Relaxed surfaces of NiCo3Sn6Te6 (P1)

Miller indices refer to the conventional cell with roughly a = 9.2 Å, b = 9.2 Å, c = 9.2 Å, alpha = 90.3°, beta = 90.3°, gamma = 90.3°. A slab's termination, or an adsorbate's site, needn't be the most stable one. Unless it was free, the lattice is the bulk crystal's, which may come from another functional.

A (001) slab (12 Co, 4 Ni, 24 Sn and 24 Te atoms, net moment 1.5 μB), relaxed in r2SCAN with the first 32 atoms held:
64
Lattice="9.1715 0 0 0.0247 9.1731 0 0 0 31.2347" pbc="T T F"
Te 1.381 3.142 11.711
Sn 1.479 6.253 11.694
Sn 7.617 2.958 11.767
Te 7.716 6.076 11.755
Te 6.038 0.032 13.15
Te 4.53 6.033 13.183
Sn 2.939 0.05 13.251
Sn 4.561 3.099 13.361
Ni 2.205 2.363 14.024
Co 6.797 6.92 13.992
Co 6.849 2.274 14.079
Ni 2.263 6.897 14.051
Sn 9.084 7.68 14.715
Sn 7.458 4.607 14.815
Te 9.115 1.448 14.878
Te 1.379 4.659 14.92
Sn 6.064 7.557 16.323
Te 3.129 7.756 16.315
Te 5.955 1.497 16.36
Sn 3.018 1.67 16.361
Te 7.64 4.589 17.752
Te 9.111 7.797 17.82
Sn 1.576 4.633 17.852
Sn 9.128 1.558 17.997
Co 6.792 2.349 18.606
Co 6.866 6.875 18.641
Co 2.218 6.967 18.579
Co 2.265 2.321 18.67
Sn 4.531 6.148 19.247
Sn 6.166 0.015 19.39
Te 4.55 3.213 19.434
Te 3.044 0.034 19.483
Te 3.164 7.479 7.063
Sn 6.194 7.497 7.081
Te 6.138 1.391 7.166
Sn 3.229 1.264 7.314
Te 7.739 4.558 8.421
Te 9.147 7.817 8.645
Sn 1.491 4.578 8.845
Sn 9.162 1.438 9.134
Co 2.261 6.908 9.41
Co 2.321 2.245 9.496
Co 6.867 2.315 9.453
Co 6.94 6.818 9.483
Sn 4.606 6.123 9.926
Sn 6.243 9.131 10.109
Te 4.612 3.171 10.235
Te 3.13 9.139 10.294
Te 7.713 6.068 20.841
Sn 1.454 6.199 20.816
Sn 7.603 2.98 20.897
Te 1.361 3.168 20.851
Te 4.495 6.027 22.45
Te 5.982 0.073 22.457
Sn 2.912 0.074 22.58
Sn 4.532 3.092 22.745
Ni 2.107 2.444 23.115
Ni 2.203 6.84 23.091
Co 6.84 6.916 23.067
Co 6.927 2.306 23.175
Sn 9.12 7.752 23.583
Sn 7.601 4.614 23.823
Te 9.127 1.417 24.015
Te 1.409 4.693 24.227

A (001) slab (12 Co, 4 Ni, 24 Sn and 24 Te atoms, net moment 1.6 μB), relaxed in r2SCAN with the first 32 atoms held:
64
Lattice="9.1715 0 0 0.0247 9.1731 0 0 0 31.246" pbc="T T F"
Te 7.683 4.566 11.742
Sn 1.619 4.611 11.842
Te 9.154 7.774 11.81
Sn 9.171 1.535 11.987
Co 6.835 2.327 12.596
Co 2.261 6.944 12.569
Co 6.909 6.852 12.631
Co 2.308 2.298 12.66
Sn 4.573 6.126 13.238
Te 4.593 3.19 13.425
Sn 6.233 9.166 13.38
Te 3.087 0.011 13.474
Sn 7.617 2.958 14.931
Te 1.381 3.142 14.876
Te 7.716 6.076 14.919
Sn 1.479 6.253 14.858
Te 6.038 0.032 16.315
Te 4.53 6.033 16.348
Sn 2.939 0.05 16.416
Sn 4.561 3.099 16.526
Co 6.849 2.274 17.244
Ni 2.205 2.363 17.189
Ni 2.263 6.897 17.216
Co 6.797 6.92 17.157
Sn 9.084 7.68 17.879
Te 9.115 1.448 18.043
Sn 7.458 4.607 17.98
Te 1.379 4.659 18.085
Te 5.955 1.497 19.524
Sn 3.018 1.67 19.526
Sn 6.064 7.557 19.488
Te 3.129 7.756 19.479
Te 6 0.045 7.02
Te 4.556 5.988 7.249
Sn 3.017 0.091 7.311
Sn 4.552 3.16 7.688
Co 6.733 6.984 8.04
Co 6.808 2.217 8.162
Ni 2.271 2.337 8.211
Ni 2.376 6.946 8.163
Sn 9.117 7.68 8.506
Sn 7.514 4.632 8.663
Te 1.402 4.665 8.744
Te 9.156 1.438 8.813
Sn 6.135 7.571 10.346
Te 6.011 1.424 10.432
Sn 3.103 1.574 10.415
Te 3.189 7.744 10.357
Te 7.667 4.565 20.932
Te 9.134 7.798 20.998
Sn 1.569 4.573 21.068
Sn 9.144 1.569 21.324
Co 2.304 2.29 21.834
Co 6.804 2.361 21.768
Co 2.234 6.943 21.752
Co 6.867 6.87 21.774
Sn 4.543 6.056 22.108
Sn 6.058 0.017 22.371
Te 4.561 3.274 22.595
Te 3.115 0.012 22.824
Sn 1.246 6.017 23.922
Te 1.344 3.085 24.112
Sn 7.512 3.084 24.164
Te 7.498 6.174 24.158

A (010) slab (12 Co, 4 Ni, 24 Sn and 24 Te atoms, net moment 1.7 μB), relaxed in r2SCAN with the first 32 atoms held:
64
Lattice="9.1748 0 0 -0.0227 9.1731 0 0 0 31.2312" pbc="T T F"
Te 6.032 1.389 11.738
Sn 2.927 1.498 11.696
Te 3.075 7.73 11.745
Sn 6.193 7.629 11.772
Te 3.118 4.516 13.172
Te 9.08 6.026 13.163
Sn 9.07 2.913 13.252
Sn 6.049 4.548 13.383
Co 6.779 2.215 14.022
Ni 2.25 2.273 14.046
Ni 2.213 6.808 14
Co 6.858 6.861 14.082
Sn 1.43 9.116 14.737
Sn 4.544 7.505 14.826
Te 4.512 1.418 14.92
Te 7.662 9.148 14.871
Sn 7.434 3.029 16.34
Te 1.37 3.129 16.311
Te 7.614 5.965 16.368
Sn 1.54 6.063 16.35
Te 4.528 7.669 17.764
Te 1.314 9.126 17.835
Sn 4.506 1.609 17.856
Sn 7.554 9.158 17.992
Co 2.17 2.238 18.579
Co 6.772 6.82 18.609
Co 2.246 6.884 18.645
Co 6.819 2.294 18.67
Sn 2.985 4.551 19.25
Te 5.92 4.576 19.447
Sn 9.106 6.193 19.4
Te 9.101 3.074 19.491
Te 1.678 3.175 7.062
Sn 1.651 6.218 7.073
Te 7.753 6.161 7.167
Sn 7.907 3.26 7.332
Te 4.579 7.748 8.437
Te 1.318 9.146 8.652
Sn 4.582 1.504 8.852
Sn 7.719 0.006 9.139
Co 2.248 2.263 9.41
Co 6.914 2.335 9.496
Co 2.318 6.945 9.492
Co 6.824 6.881 9.459
Sn 3.028 4.611 9.916
Sn 0.007 6.238 10.106
Te 5.974 4.622 10.244
Te 0.02 3.124 10.308
Sn 2.959 1.491 20.822
Te 3.055 7.757 20.828
Te 5.977 1.382 20.86
Sn 6.135 7.633 20.903
Te 3.075 4.511 22.441
Te 9.043 5.995 22.478
Sn 9.056 2.914 22.559
Sn 6.021 4.536 22.704
Ni 2.204 6.874 22.973
Co 6.697 2.126 23.148
Ni 2.292 2.206 23.096
Co 6.786 6.926 23.167
Sn 1.362 9.112 23.606
Sn 4.464 7.615 23.852
Te 7.687 9.113 24.005
Te 4.439 1.413 24.227

A (100) slab (12 Co, 4 Ni, 24 Sn and 24 Te atoms, net moment 3.3 μB), relaxed in r2SCAN with the first 32 atoms held:
64
Lattice="9.1715 0 0 -0.0428 9.1747 0 0 0 31.2319" pbc="T T F"
Te 1.372 3.144 11.708
Sn 1.569 6.076 11.741
Sn 7.451 3.04 11.76
Te 7.634 5.976 11.785
Te 4.544 7.655 13.166
Te 1.331 9.107 13.218
Sn 4.554 1.581 13.264
Sn 7.567 9.161 13.402
Ni 2.198 2.243 14.002
Co 6.786 6.824 14.027
Co 6.843 2.298 14.091
Co 2.258 6.889 14.056
Sn 3.011 4.578 14.701
Sn 9.121 6.213 14.817
Te 9.109 3.094 14.919
Te 5.949 4.576 14.874
Te 6.031 1.363 16.331
Sn 2.932 1.464 16.313
Te 3.037 7.696 16.345
Sn 6.159 7.603 16.363
Te 3.097 4.524 17.788
Te 9.08 6.029 17.751
Sn 9.052 2.924 17.86
Sn 6.033 4.532 17.987
Co 6.765 2.199 18.619
Ni 2.232 2.258 18.641
Co 2.187 6.786 18.583
Co 6.835 6.848 18.675
Sn 1.404 9.074 19.279
Sn 4.499 7.453 19.403
Te 4.499 1.388 19.503
Te 7.642 9.134 19.456
Sn 2.991 1.585 7.03
Te 6.054 1.589 7.085
Te 2.97 7.764 7.139
Sn 5.904 7.827 7.304
Te 9.079 5.957 8.398
Te 3.175 4.532 8.595
Sn 9.077 3.037 8.849
Sn 5.965 4.54 9.133
Co 2.176 6.76 9.409
Co 6.775 2.213 9.471
Ni 2.285 2.269 9.48
Co 6.837 6.85 9.479
Sn 1.427 9.07 9.971
Sn 4.463 7.489 10.183
Te 7.671 9.127 10.249
Te 4.504 1.397 10.32
Te 1.304 3.09 20.822
Sn 1.491 5.999 20.849
Sn 7.439 2.992 20.913
Te 7.616 5.927 20.904
Te 1.342 9.098 22.446
Te 4.559 7.665 22.467
Sn 4.565 1.585 22.632
Sn 7.574 9.153 22.771
Ni 2.156 2.29 23.02
Co 2.249 6.808 23.092
Co 6.922 2.354 23.222
Co 6.819 6.725 23.16
Sn 3.086 4.533 23.575
Sn -0.012 6.045 23.852
Te 5.907 4.509 24.089
Te 0.004 3.066 24.222

A (01-1) slab (12 Co, 4 Ni, 24 Sn and 24 Te atoms, net moment 6.1 μB), relaxed in r2SCAN with the first 22 atoms held:
64
Lattice="9.1731 0 0 0.0474 12.9424 0 0 0 26.3953" pbc="T T F"
Ni 2.34 9.692 11.548
Ni 6.874 9.743 11.534
Co 2.35 3.191 11.573
Co 6.876 3.26 11.555
Te 7.73 5.441 12.547
Sn 1.67 5.401 12.638
Sn 9.185 9.769 12.604
Te 6.098 11.966 12.58
Sn 2.986 11.915 12.655
Te 4.633 3.272 12.754
Sn 7.661 2.043 13.641
Te 1.422 2.192 13.742
Sn 6.132 8.553 13.67
Te 3.198 8.707 13.769
Sn 4.616 5.482 14.695
Co 2.246 0.045 14.824
Co 6.951 6.428 14.788
Co 2.305 6.536 14.803
Te 0.051 11.751 14.784
Co 6.939 12.881 14.801
Sn 4.581 1.009 14.886
Te 9.195 7.655 14.872
Te 1.676 8.679 7.149
Sn 6.067 2.015 7.184
Te 3.093 2.195 7.214
Sn 7.99 8.343 7.39
Te 0.038 5.107 8.107
Sn 4.611 12.177 8.275
Te 9.11 1.024 8.434
Co 6.997 6.332 8.425
Co 2.184 6.53 8.411
Co 2.267 0.09 8.456
Sn 4.606 7.1 8.502
Co 6.933 12.869 8.472
Te 6.007 4.178 9.341
Te 7.803 10.677 9.25
Sn 1.584 10.801 9.317
Sn 3.016 4.284 9.384
Te 4.591 9.531 10.259
Sn 6.223 1.087 10.506
Sn 0.031 3.118 10.462
Sn 7.645 7.528 10.523
Te 3.12 0.998 10.635
Te 1.45 7.496 10.632
Te 7.806 4.288 15.707
Te 6.031 10.728 15.792
Sn 1.524 4.439 15.857
Sn 3.113 10.865 15.931
Te 4.605 3.175 16.873
Sn 7.545 0.927 17.058
Te 3.115 7.32 17.112
Sn 6.268 7.425 17.089
Te 1.566 0.85 17.199
Sn 0.037 9.596 17.206
Ni 2.333 3.207 17.845
Ni 6.951 3.329 17.832
Co 2.481 9.623 17.985
Co 6.757 9.786 18.008
Sn 0.033 3.218 18.712
Sn 3.321 5.158 19.133
Te 6.361 5.386 19.206
Te 7.706 11.856 19.16
Te 4.578 9.777 19.283
Sn 1.563 11.643 19.272

A (001) slab (6 Co, 2 Ni, 12 Sn and 12 Te atoms), relaxed in RPBE with the first 16 atoms held:
32
Lattice="9.3211 0 0 0.0318 9.328 0 0 0 22.1754" pbc="T T F"
Te 1.491 4.775 5.68
Te 9.284 1.47 5.918
Sn 7.783 4.712 6.167
Sn 9.277 7.873 6.356
Co 7.076 2.336 6.802
Ni 2.169 2.498 6.825
Ni 2.287 6.954 6.835
Co 6.987 7.033 6.94
Sn 3.006 0.086 7.314
Sn 4.646 3.154 7.279
Te 6.108 0.064 7.447
Te 4.624 6.14 7.5
Sn 7.731 3.01 9.096
Te 1.407 3.2 9.148
Te 7.841 6.188 9.106
Sn 1.512 6.367 9.163
Te 3.12 9.301 10.404
Te 4.642 3.232 10.549
Sn 6.31 9.301 10.642
Sn 4.638 6.237 10.884
Co 2.327 2.301 11.382
Co 6.928 2.365 11.446
Co 7.022 6.937 11.362
Co 2.272 7.058 11.501
Sn 9.282 1.485 11.742
Sn 1.466 4.672 12.019
Te 9.258 7.95 12.253
Te 7.796 4.642 12.508
Sn 3.422 1.154 13.335
Te 6.267 1.423 13.751
Sn 6.256 7.642 13.775
Te 3.173 7.634 13.874

A (001) slab with H added as an adsorbate (6 Co, 1 H, 2 Ni, 12 Sn and 12 Te atoms), relaxed in RPBE with the first 16 atoms held:
33
Lattice="9.3211 0 0 0.0318 9.328 0 0 0 22.1754" pbc="T T F"
Te 3.162 7.637 5.791
Te 6.268 1.442 5.898
Sn 6.195 7.684 5.898
Sn 3.384 1.223 6.239
Te 7.816 4.664 7.143
Te 9.287 7.981 7.433
Sn 1.478 4.699 7.649
Sn 9.301 1.518 7.924
Co 6.937 2.38 8.202
Co 7.031 6.975 8.248
Co 2.3 7.073 8.187
Co 2.342 2.342 8.286
Sn 4.654 6.244 8.864
Sn 6.311 0.003 8.997
Te 3.129 0.019 9.099
Te 4.662 3.246 9.05
Sn 7.724 3.086 10.523
Te 1.434 3.243 10.515
Te 7.836 6.219 10.515
Sn 1.497 6.396 10.47
Te 4.634 6.162 12.147
Te 6.136 0.074 12.162
Sn 3.039 0.099 12.365
Sn 4.654 3.167 12.383
Co 7.09 2.345 12.829
Ni 2.18 2.508 12.843
Ni 2.303 6.971 12.81
Co 7.013 7.048 12.809
Sn 9.302 7.898 13.269
Sn 7.808 4.712 13.441
Te 9.293 1.474 13.73
Te 1.485 4.793 13.97
H 6.656 7.291 14.247

A (001) slab with H added as an adsorbate (6 Co, 1 H, 2 Ni, 12 Sn and 12 Te atoms), relaxed in RPBE with the first 16 atoms held:
33
Lattice="9.3211 0 0 0.0318 9.328 0 0 0 22.1754" pbc="T T F"
Te 3.162 7.637 5.791
Te 6.268 1.442 5.898
Sn 6.195 7.684 5.898
Sn 3.384 1.223 6.239
Te 7.816 4.664 7.143
Te 9.287 7.981 7.433
Sn 1.478 4.699 7.649
Sn 9.301 1.518 7.924
Co 6.937 2.38 8.202
Co 7.031 6.975 8.248
Co 2.3 7.073 8.187
Co 2.342 2.342 8.286
Sn 4.654 6.244 8.864
Sn 6.311 0.003 8.997
Te 3.129 0.019 9.099
Te 4.662 3.246 9.05
Sn 7.748 3.082 10.531
Te 1.435 3.249 10.534
Te 7.852 6.187 10.498
Sn 1.489 6.415 10.484
Te 4.624 6.167 12.149
Te 6.115 0.083 12.242
Sn 3.036 0.061 12.306
Sn 4.701 3.204 12.282
Co 7.002 7.033 12.675
Co 7.091 2.367 12.819
Ni 2.263 2.491 12.834
Ni 2.28 6.965 12.818
Sn 9.276 7.879 13.303
Sn 7.792 4.74 13.499
Te 9.275 1.494 13.704
H 3.048 2.062 14.03
Te 1.474 4.81 13.988

A (001) slab with O added as an adsorbate (6 Co, 2 Ni, 1 O, 12 Sn and 12 Te atoms), relaxed in RPBE with the first 16 atoms held:
33
Lattice="9.3211 0 0 0.0318 9.328 0 0 0 22.1754" pbc="T T F"
Te 3.162 7.637 5.791
Te 6.268 1.442 5.898
Sn 6.195 7.684 5.898
Sn 3.384 1.223 6.239
Te 7.816 4.664 7.143
Te 9.287 7.981 7.433
Sn 1.478 4.699 7.649
Sn 9.301 1.518 7.924
Co 6.937 2.38 8.202
Co 7.031 6.975 8.248
Co 2.3 7.073 8.187
Co 2.342 2.342 8.286
Sn 4.654 6.244 8.864
Sn 6.311 0.003 8.997
Te 3.129 0.019 9.099
Te 4.662 3.246 9.05
Te 1.463 3.233 10.55
Te 7.851 6.165 10.479
Sn 1.5 6.374 10.476
Sn 7.722 3.033 10.573
Te 4.654 6.196 12.11
Te 6.123 0.12 12.187
Sn 3.018 0.089 12.369
Co 7.027 7.093 12.639
Sn 4.628 3.284 12.652
Ni 2.294 6.924 12.829
Co 7.101 2.38 12.94
Ni 2.189 2.519 12.915
Sn 9.318 7.931 13.233
Sn 7.825 4.829 13.581
Te 0.022 1.494 13.754
Te 1.615 4.784 14.11
O 6.168 3.575 14.158

A (001) slab with O added as an adsorbate (6 Co, 2 Ni, 1 O, 12 Sn and 12 Te atoms), relaxed in RPBE with the first 16 atoms held:
33
Lattice="9.3211 0 0 0.0318 9.328 0 0 0 22.1754" pbc="T T F"
Te 1.491 4.775 5.68
Te 9.284 1.47 5.918
Sn 7.783 4.712 6.167
Sn 9.277 7.873 6.356
Co 7.076 2.336 6.802
Ni 2.169 2.498 6.825
Ni 2.287 6.954 6.835
Co 6.987 7.033 6.94
Sn 3.006 0.086 7.314
Sn 4.646 3.154 7.279
Te 6.108 0.064 7.447
Te 4.624 6.14 7.5
Sn 7.731 3.01 9.096
Te 1.407 3.2 9.148
Te 7.841 6.188 9.106
Sn 1.512 6.367 9.163
Te 3.126 9.319 10.396
Te 4.625 3.243 10.513
Sn 6.314 9.309 10.633
Sn 4.631 6.284 10.782
Co 2.334 2.318 11.378
Co 6.89 2.385 11.431
Co 7.006 6.931 11.361
Co 2.282 7.082 11.487
Sn 9.265 1.541 11.761
Sn 1.683 4.689 12.135
Te 9.247 7.964 12.223
Te 7.337 4.669 12.602
O 9.249 4.557 13.214
Sn 3.404 1.156 13.33
Te 6.246 1.434 13.749
Sn 6.239 7.677 13.782
Te 3.153 7.65 13.876

A (001) slab (6 Co, 2 Ni, 12 Sn and 12 Te atoms), relaxed in RPBE with the first 16 atoms held:
32
Lattice="9.3211 0 0 0.0318 9.328 0 0 0 22.1754" pbc="T T F"
Te 3.162 7.637 5.791
Te 6.268 1.442 5.898
Sn 6.195 7.684 5.898
Sn 3.384 1.223 6.239
Te 7.816 4.664 7.143
Te 9.287 7.981 7.433
Sn 1.478 4.699 7.649
Sn 9.301 1.518 7.924
Co 6.937 2.38 8.202
Co 7.031 6.975 8.248
Co 2.3 7.073 8.187
Co 2.342 2.342 8.286
Sn 4.654 6.244 8.864
Sn 6.311 0.003 8.997
Te 3.129 0.019 9.099
Te 4.662 3.246 9.05
Sn 7.737 3.052 10.534
Te 1.445 3.229 10.529
Te 7.867 6.178 10.49
Sn 1.511 6.392 10.476
Te 4.647 6.129 12.149
Te 6.131 0.057 12.215
Sn 3.028 0.078 12.355
Sn 4.673 3.148 12.385
Co 7.019 7.013 12.673
Co 7.106 2.332 12.833
Ni 2.196 2.492 12.843
Ni 2.31 6.944 12.812
Sn 9.299 7.86 13.274
Sn 7.82 4.704 13.464
Te 9.308 1.46 13.724
Te 1.519 4.767 13.986
